Relaxed point defects in Hg4CdTe5 (P3m1)

Each is one defect in a periodic cell, named by the atoms that it adds and removes. Nearby atoms may have rearranged, and its site needn't be the most stable one. Unless it was free, the lattice is the bulk crystal's, which may come from another functional.

Te in place of one Hg atom (Cd8Hg31Te41, charge +2), relaxed in r2SCAN+rVV10:
80
Lattice="9.2124 0 0 4.6062 7.9781 0 0 0 37.8335" pbc="T T T"
Hg 7.262 4.331 0.032
Te 11.421 3.92 2.712
Te 9.095 7.881 2.67
Te 13.71 7.888 2.684
Te 6.799 3.925 2.751
Cd 4.454 2.515 3.703
Cd 9.093 2.541 3.673
Cd 11.35 6.553 3.712
Cd 6.744 6.564 3.754
Te 4.778 2.685 6.518
Te 9.4 2.697 6.5
Te 11.688 6.753 6.527
Te 7.05 6.767 6.568
Hg 7.169 4.114 7.416
Hg 2.551 4.126 7.45
Hg 4.862 0.104 7.624
Hg 0.22 0.142 7.663
Te 6.894 3.865 10.27
Te 2.356 3.959 10.316
Te 9.22 0.05 10.495
Te 9.246 7.84 10.452
Cd 4.59 2.543 11.294
Cd 6.836 6.468 11.261
Cd 9.239 2.767 11.356
Cd 11.557 6.527 11.452
Te 7.49 6.467 14.082
Te 4.432 2.743 14.17
Te 8.982 3.015 14.248
Te 12.18 6.424 14.271
Hg 1.138 0.605 14.37
Hg 5.762 0.425 14.795
Hg 6.18 4.521 15.517
Hg 11.21 4.112 15.573
Te 9.076 7.327 17.56
Te 8.694 0.632 17.775
Te 2.825 3.702 18.25
Te 5.908 3.986 18.22
Te 9.051 3.205 18.839
Hg 5.752 6.73 19.015
Hg 10.996 6.321 19.21
Hg 4.385 1.244 19.475
Te 7.164 7.086 21.449
Te 9.378 2.864 21.64
Te 5.039 2.563 21.771
Te 11.961 6.629 21.764
Hg 2.847 4.018 22.763
Hg 7.449 4.649 22.794
Hg 0.68 0.13 23.121
Hg 5.454 0.15 23.138
Te 11.059 3.553 25.343
Te 6.394 3.831 25.251
Te 8.743 7.557 25.458
Te 13.239 7.854 25.499
Hg 3.82 2.074 26.671
Hg 8.381 2.462 26.665
Hg 10.741 6 26.661
Hg 5.968 6.183 26.694
Te 4.925 2.875 29.072
Te 11.862 6.753 29.087
Te 7.169 6.886 29.089
Te 9.438 2.894 29.178
Hg 5.34 0.411 30.317
Hg 0.593 0.387 30.383
Hg 2.867 4.273 30.373
Hg 7.503 4.485 30.442
Te 8.803 7.73 32.787
Te 6.522 3.747 32.909
Te 11.171 3.765 32.944
Te 13.386 7.816 32.891
Hg 3.965 2.171 34.111
Hg 8.666 2.365 34.069
Hg 6.083 6.21 34.098
Hg 10.784 6.303 34.094
Te 7.178 6.789 36.599
Te 4.778 2.822 36.685
Te 9.348 2.796 36.749
Te 11.776 6.748 36.653
Hg 0.541 0.245 37.807
Hg 5.183 0.321 37.807
Hg 2.568 4.189 37.766

Te in place of one Hg atom (Cd8Hg31Te41, charge +1, atomic moments summing to 0.6 μB), loosely relaxed in r2SCAN+rVV10:
80
Lattice="9.2124 0 0 4.6062 7.9781 0 0 0 37.8335" pbc="T T T"
Hg 0.588 0.271 0.006
Hg 5.207 0.305 0.009
Hg 7.244 4.318 0.023
Te 6.772 3.9 2.75
Te 11.392 3.893 2.716
Te 9.077 7.859 2.702
Te 13.676 7.869 2.695
Cd 4.424 2.497 3.726
Cd 9.056 2.518 3.692
Cd 6.698 6.53 3.773
Cd 11.312 6.509 3.762
Te 4.781 2.716 6.527
Te 9.394 2.743 6.506
Te 11.745 6.749 6.541
Te 7.091 6.762 6.559
Hg 2.573 4.142 7.524
Hg 7.189 4.142 7.513
Hg 4.943 0.141 7.609
Hg 0.329 0.206 7.674
Te 2.301 3.902 10.347
Te 6.836 3.878 10.316
Te 9.157 7.812 10.398
Te 9.121 0.036 10.459
Cd 4.549 2.485 11.324
Cd 6.728 6.494 11.301
Cd 9.164 2.717 11.421
Cd 11.439 6.499 11.419
Te 7.363 6.578 14.103
Te 4.468 2.672 14.17
Te 12.1 6.576 14.191
Te 8.993 3.152 14.257
Hg 0.996 0.676 14.607
Hg 5.566 0.313 15.106
Hg 11.388 4.16 15.42
Hg 6.236 4.491 15.504
Te 8.837 0.482 17.625
Te 9.004 7.317 17.658
Te 2.765 3.697 18.148
Te 5.891 3.925 18.183
Te 8.946 3.197 18.31
Hg 10.999 6.214 19.196
Hg 5.817 6.668 19.15
Hg 4.255 1.294 19.522
Te 9.476 2.835 21.574
Te 7.158 6.989 21.579
Te 11.978 6.644 21.726
Te 4.964 2.653 21.769
Hg 2.683 4.03 22.781
Hg 7.571 4.496 22.779
Hg 5.448 0.199 23.021
Hg 0.587 0.422 22.99
Te 6.499 3.759 25.278
Te 8.779 7.603 25.433
Te 11.168 3.675 25.471
Te 13.334 7.823 25.468
Hg 8.575 2.421 26.587
Hg 6.069 6.168 26.586
Hg 3.953 2.096 26.656
Hg 10.794 6.167 26.682
Te 7.227 6.853 29.041
Te 4.899 2.883 29.133
Te 9.429 2.86 29.206
Te 11.88 6.763 29.151
Hg 0.658 0.322 30.334
Hg 5.346 0.414 30.314
Hg 2.73 4.22 30.315
Hg 7.451 4.469 30.417
Te 8.78 7.736 32.796
Te 6.581 3.729 32.941
Te 13.392 7.799 32.869
Te 11.235 3.778 32.98
Hg 8.791 2.354 34.015
Hg 4.049 2.169 34.124
Hg 6.116 6.228 34.082
Hg 10.753 6.314 34.091
Te 7.198 6.791 36.621
Te 11.799 6.76 36.647
Te 4.769 2.823 36.732
Te 9.345 2.796 36.741
Hg 2.541 4.216 37.771
